Relaxed crystal structures

WC (I41md), relaxed in r2SCAN:
{"group": "I4_1md", "cell": {"a": 2.873, "c": 10.088}, "sites": [["W", "4a", 0, 0, 0], ["C", "4a", 0, 0, 0.4174]]}

TaWC2 (P-6m2), relaxed in r2SCAN:
{"group": "P-6m2", "cell": {"a": 2.973, "c": 5.712}, "sites": [["Ta", "1a", 0, 0, 0], ["W", "1b", 0, 0, 0.5], ["C", "2h", "1/3", "2/3", 0.2599]]}

WC (R3m), relaxed in r2SCAN:
{"group": "R3m", "cell": {"a": 2.926, "c": 33.691}, "sites": [["W", "3a", 0, 0, 0], ["W", "3a", 0, 0, 0.0838], ["W", "3a", 0, 0, 0.1681], ["W", "3a", 0, 0, 0.2518], ["C", "3a", 0, 0, 0.3754], ["C", "3a", 0, 0, 0.4591], ["C", "3a", 0, 0, 0.5428], ["C", "3a", 0, 0, 0.6251]]}

WC (R3m), relaxed in r2SCAN:
{"group": "R3m", "cell": {"a": 2.923, "c": 42.2}, "sites": [["W", "3a", 0, 0, 0], ["W", "3a", 0, 0, 0.0669], ["W", "3a", 0, 0, 0.1342], ["W", "3a", 0, 0, 0.2014], ["W", "3a", 0, 0, 0.2682], ["C", "3a", 0, 0, 0.367], ["C", "3a", 0, 0, 0.4338], ["C", "3a", 0, 0, 0.5009], ["C", "3a", 0, 0, 0.5678], ["C", "3a", 0, 0, 0.6334]]}

W2NiC3 (R3m), relaxed in r2SCAN:
{"group": "R3m", "cell": {"a": 2.936, "c": 23.4}, "sites": [["Ni", "3a", 0, 0, 0], ["W", "3a", 0, 0, 0.1092], ["W", "3a", 0, 0, 0.2308], ["C", "3a", 0, 0, 0.3865], ["C", "3a", 0, 0, 0.5031], ["C", "3a", 0, 0, 0.6192]]}

W6RuC7 (R3m), relaxed in r2SCAN:
{"group": "R3m", "cell": {"a": 2.937, "c": 59.394}, "sites": [["W", "3a", 0, 0, 0.0224], ["W", "3a", 0, 0, 0.0704], ["W", "3a", 0, 0, 0.1181], ["W", "3a", 0, 0, 0.1657], ["W", "3a", 0, 0, 0.2134], ["W", "3a", 0, 0, 0.2607], ["Ru", "3a", 0, 0, 0.637], ["C", "3a", 0, 0, 0.6696], ["C", "3a", 0, 0, 0.7139], ["C", "3a", 0, 0, 0.761], ["C", "3a", 0, 0, 0.8086], ["C", "3a", 0, 0, 0.8563], ["C", "3a", 0, 0, 0.9037], ["C", "3a", 0, 0, 0.9511]]}

W6RuC7 (P-6m2), relaxed in r2SCAN:
{"group": "P-6m2", "cell": {"a": 2.913, "c": 19.683}, "sites": [["Ru", "1a", 0, 0, 0], ["W", "2g", 0, 0, 0.1397], ["W", "2g", 0, 0, 0.2839], ["W", "2g", 0, 0, 0.428], ["C", "2h", "1/3", "2/3", 0.0699], ["C", "2h", "1/3", "2/3", 0.2115], ["C", "2h", "1/3", "2/3", 0.3556], ["C", "1d", "1/3", "2/3", 0.5]]}

W6RuC7 (P-6m2), relaxed in PBEsol:
{"group": "P-6m2", "cell": {"a": 2.898, "c": 19.625}, "sites": [["Ru", "1a", 0, 0, 0], ["W", "2g", 0, 0, 0.1396], ["W", "2g", 0, 0, 0.2839], ["W", "2g", 0, 0, 0.428], ["C", "2h", "1/3", "2/3", 0.0696], ["C", "2h", "1/3", "2/3", 0.2115], ["C", "2h", "1/3", "2/3", 0.3556], ["C", "1d", "1/3", "2/3", 0.5]]}

W6RuC7 (P63/mmc), relaxed in r2SCAN:
{"group": "P6_3/mmc", "cell": {"a": 2.911, "c": 39.408}, "sites": [["Ru", "2a", 0, 0, 0], ["W", "4e", 0, 0, 0.0697], ["W", "4e", 0, 0, 0.142], ["W", "4e", 0, 0, 0.214], ["C", "4f", "1/3", "2/3", 0.0354], ["C", "4f", "1/3", "2/3", 0.1061], ["C", "4f", "1/3", "2/3", 0.1779], ["C", "2c", "1/3", "2/3", 0.25]]}

W6RuC7 (P-6), relaxed in r2SCAN:
{"group": "P-6", "cell": {"a": 7.681, "c": 2.826}, "sites": [["Ru", "1a", 0, 0, 0], ["W", "3j", 0.1427, 0.4262, 0], ["W", "3j", 0.8583, 0.574, 0], ["C", "1d", "1/3", "2/3", 0.5], ["C", "3k", 0.4768, 0.0957, 0.5], ["C", "3k", 0.1943, 0.2427, 0.5]]}
